Relaxed point defects in Mn3Ti2V2Co (R-3m)

Each is one defect in a periodic cell, named by the atoms that it adds and removes. Nearby atoms may have rearranged, and its site needn't be the most stable one. Unless it was free, the lattice is the bulk crystal's, which may come from another functional.

One Ti vacancy (Co7Mn21Ti13V14, net moment 25.5 μB), relaxed in r2SCAN:
55
Lattice="-2.106 -6.0796 7.1349 -6.3181 -1.2159 -7.1349 4.2121 -4.8637 -7.1349" pbc="T T T"
Mn -2.102 -6.203 -11.574
Ti -2.102 -8.472 -9.926
Ti -4.172 -4.884 -9.899
Ti -0.023 -4.878 -9.9
Mn -2.088 -6.099 -8.813
V -4.208 -7.297 -8.056
V -2.112 -3.655 -8.057
V 0.018 -7.303 -8.048
Mn -2.1 -8.514 -7.161
Mn -4.189 -4.885 -7.184
Mn 0.018 -4.874 -7.147
V -4.21 -9.739 -6.219
V -2.103 -6.082 -6.222
V 2.188 -6.104 -6.177
V -4.29 -2.455 -6.179
Mn -2.116 -10.963 -5.493
Mn -4.211 -7.287 -5.477
Mn 0.034 -7.307 -5.474
Mn -2.133 -3.655 -5.472
Mn 2.12 -3.669 -5.492
Ti -4.298 -4.832 -4.459
Ti -2.098 -8.513 -4.434
Ti -0.004 -4.865 -4.425
Co -4.207 -9.745 -3.596
Co 0.015 -9.72 -3.597
Co -2.128 -6.074 -3.599
Co 0.011 -2.439 -3.57
Co -6.312 -6.13 -3.53
Co 2.047 -6.078 -3.536
Co -4.148 -2.425 -3.532
Ti -4.201 -7.317 -2.746
Ti 0 -7.299 -2.747
Ti -2.11 -3.662 -2.741
Mn -6.326 -8.528 -1.675
Mn -2.106 -8.527 -1.689
Mn 2.123 -8.488 -1.697
Mn -4.234 -4.87 -1.706
Mn 0.011 -4.853 -1.684
Mn -2.101 -1.223 -1.669
V 0.003 -9.727 -0.938
V -6.317 -6.079 -0.931
V -2.109 -6.084 -0.936
V 0.004 -2.44 -0.918
Mn 2.104 -10.912 -0.046
Mn -4.226 -7.31 -0.007
Mn 0 -7.287 -0.011
Mn -2.119 -3.678 -0.042
V -2.113 -8.515 0.896
V -4.199 -4.868 0.905
V 0.004 -4.85 0.921
Mn -2.101 -6.072 1.662
Ti -4.202 -7.298 2.713
Ti -0.003 -7.3 2.712
Ti -2.013 -3.618 2.68
Ti -2.114 -6.077 4.394

One V vacancy (Co7Mn21Ti14V13, net moment 26.1 μB), relaxed in r2SCAN:
55
Lattice="-2.106 -6.0796 7.1349 -6.3181 -1.2159 -7.1349 4.2121 -4.8637 -7.1349" pbc="T T T"
Ti -2.106 -6.08 -11.561
Ti -2.095 -8.518 -9.9
Ti -4.223 -4.869 -9.9
Ti 0.001 -4.851 -9.9
Mn -2.106 -6.08 -8.818
V -4.212 -7.296 -8.088
V 0 -7.295 -8.088
V -2.106 -3.648 -8.088
Mn -2.108 -8.483 -7.151
Mn -4.185 -4.876 -7.151
Mn -0.023 -4.88 -7.151
Co -2.106 -6.08 -6.305
V -4.214 -9.723 -6.233
V 2.104 -6.084 -6.233
V -4.207 -2.432 -6.233
Mn -2.105 -10.897 -5.466
Mn -4.221 -7.306 -5.542
Mn 0.014 -7.298 -5.542
Mn -6.278 -3.672 -5.466
Mn 2.066 -3.67 -5.466
Mn -2.11 -3.635 -5.542
Ti -2.104 -8.291 -4.431
Ti -4.022 -4.976 -4.431
Ti -0.192 -4.972 -4.431
Co -4.206 -9.709 -3.599
Co -0.013 -9.716 -3.59
Co -6.301 -6.074 -3.59
Co 2.088 -6.084 -3.599
Co -4.199 -2.445 -3.599
Co -0.003 -2.449 -3.59
Ti -4.148 -7.254 -2.743
Ti -0.067 -7.26 -2.743
Ti -2.102 -3.724 -2.743
Mn -6.302 -8.505 -1.698
Mn -2.106 -8.54 -1.658
Mn 2.093 -8.501 -1.698
Mn -4.236 -4.849 -1.658
Mn 0.025 -4.85 -1.658
Mn -2.108 -1.233 -1.698
V -0.003 -9.73 -0.937
V -6.318 -6.075 -0.937
V -2.106 -6.08 -0.932
V 0.005 -2.434 -0.937
Mn -4.219 -7.286 -0.018
Mn -0.004 -7.306 -0.018
Mn -2.094 -3.646 -0.018
V -2.115 -8.521 0.908
V -4.215 -4.851 0.908
V 0.013 -4.867 0.908
Mn -2.106 -6.08 1.645
Ti -4.214 -7.296 2.713
Ti 0.002 -7.297 2.713
Ti -2.105 -3.646 2.713
Ti -2.106 -6.08 4.387
Mn -2.106 -6.08 7.121

One Mn vacancy (Co7Mn20Ti14V14, net moment 20.6 μB), relaxed in r2SCAN:
55
Lattice="-2.106 -6.0796 7.1349 -6.3181 -1.2159 -7.1349 4.2121 -4.8637 -7.1349" pbc="T T T"
Ti -2.106 -6.08 -11.561
Ti -2.106 -8.36 -9.826
Ti -4.081 -4.939 -9.826
Ti -0.131 -4.94 -9.826
V -4.205 -7.292 -8.083
V -0.007 -7.291 -8.083
V -2.107 -3.656 -8.083
Mn -2.101 -8.545 -7.117
Mn -4.244 -4.852 -7.117
Mn 0.026 -4.842 -7.117
V -2.106 -6.08 -6.275
V -4.207 -9.729 -6.24
V 2.105 -6.074 -6.24
V -4.216 -2.435 -6.24
Mn -2.104 -10.964 -5.462
Mn -4.199 -7.289 -5.487
Mn -0.012 -7.287 -5.487
Mn -2.107 -3.663 -5.487
Mn -6.337 -3.639 -5.462
Mn 2.123 -3.636 -5.462
Ti -2.096 -8.522 -4.422
Ti -4.226 -4.867 -4.422
Ti 0.004 -4.849 -4.422
Co -4.214 -9.669 -3.635
Co -0.028 -9.75 -3.559
Co -2.106 -6.08 -3.602
Co 2.057 -6.111 -3.635
Co -6.323 -6.044 -3.559
Co -4.16 -2.459 -3.635
Co 0.033 -2.445 -3.559
Ti -4.211 -7.287 -2.741
Ti -0.008 -7.299 -2.741
Ti -2.1 -3.653 -2.741
Mn -6.315 -8.534 -1.689
Mn -2.111 -8.533 -1.695
Mn 2.124 -8.498 -1.689
Mn 0.021 -4.857 -1.695
Mn -4.229 -4.849 -1.695
Mn -2.127 -1.207 -1.689
V -0.006 -9.727 -0.939
V -6.315 -6.075 -0.939
V -2.106 -6.08 -0.931
V 0.003 -2.437 -0.939
Mn -4.208 -7.309 -0.02
Mn 0.01 -7.286 -0.02
Mn -2.12 -3.644 -0.02
V -2.098 -8.509 0.906
V -4.214 -4.872 0.906
V -0.006 -4.857 0.906
Mn -2.106 -6.08 1.658
Ti -4.199 -7.298 2.719
Ti -0.004 -7.284 2.719
Ti -2.114 -3.658 2.719
Ti -2.106 -6.08 4.406
Mn -2.106 -6.08 7.122

One Co vacancy (Co6Mn21Ti14V14, net moment 21.7 μB), relaxed in r2SCAN:
55
Lattice="-2.106 -6.0796 7.1349 -6.3181 -1.2159 -7.1349 4.2121 -4.8637 -7.1349" pbc="T T T"
Ti -2.106 -6.08 -11.544
Ti -2.104 -8.514 -9.868
Ti -4.215 -4.864 -9.868
Ti 0.001 -4.861 -9.868
Mn -2.106 -6.08 -8.806
V -4.22 -7.297 -8.061
V 0.005 -7.302 -8.061
V -2.103 -3.64 -8.061
Mn -2.112 -8.51 -7.137
Mn -4.208 -4.859 -7.137
Mn 0.002 -4.87 -7.137
V -4.212 -9.725 -6.216
V -2.106 -6.08 -6.224
V 2.103 -6.081 -6.216
V -4.21 -2.434 -6.216
Mn -2.104 -10.919 -5.454
Mn -4.239 -7.315 -5.495
Mn 0.03 -7.31 -5.495
Mn -6.298 -3.661 -5.454
Mn 2.084 -3.658 -5.454
Mn -2.109 -3.615 -5.495
Ti -2.104 -8.403 -4.398
Ti -4.119 -4.919 -4.398
Ti -0.095 -4.916 -4.398
Co -4.207 -9.715 -3.57
Co -0.008 -9.716 -3.565
Co -6.304 -6.078 -3.565
Co 2.092 -6.081 -3.57
Co -4.204 -2.443 -3.57
Co -0.005 -2.445 -3.565
Ti -4.117 -7.243 -2.737
Ti -0.093 -7.24 -2.737
Ti -2.108 -3.756 -2.737
Mn -6.297 -8.501 -1.68
Mn 2.086 -8.498 -1.68
Mn -2.108 -1.24 -1.68
Mn -2.103 -8.545 -1.64
Mn -4.242 -4.85 -1.64
Mn 0.027 -4.845 -1.64
V -0.002 -9.726 -0.919
V -6.316 -6.078 -0.919
V -2.106 -6.08 -0.911
V 0 -2.435 -0.919
Mn -4.214 -7.29 0.002
Mn -0.004 -7.3 0.002
Mn -2.1 -3.649 0.002
Mn 0 0 0
V -2.109 -8.519 0.927
V -4.217 -4.857 0.927
V 0.008 -4.862 0.927
Mn -2.106 -6.08 1.671
Ti -4.213 -7.298 2.733
Ti 0.003 -7.295 2.733
Ti -2.108 -3.646 2.733
Ti -2.106 -6.08 4.409
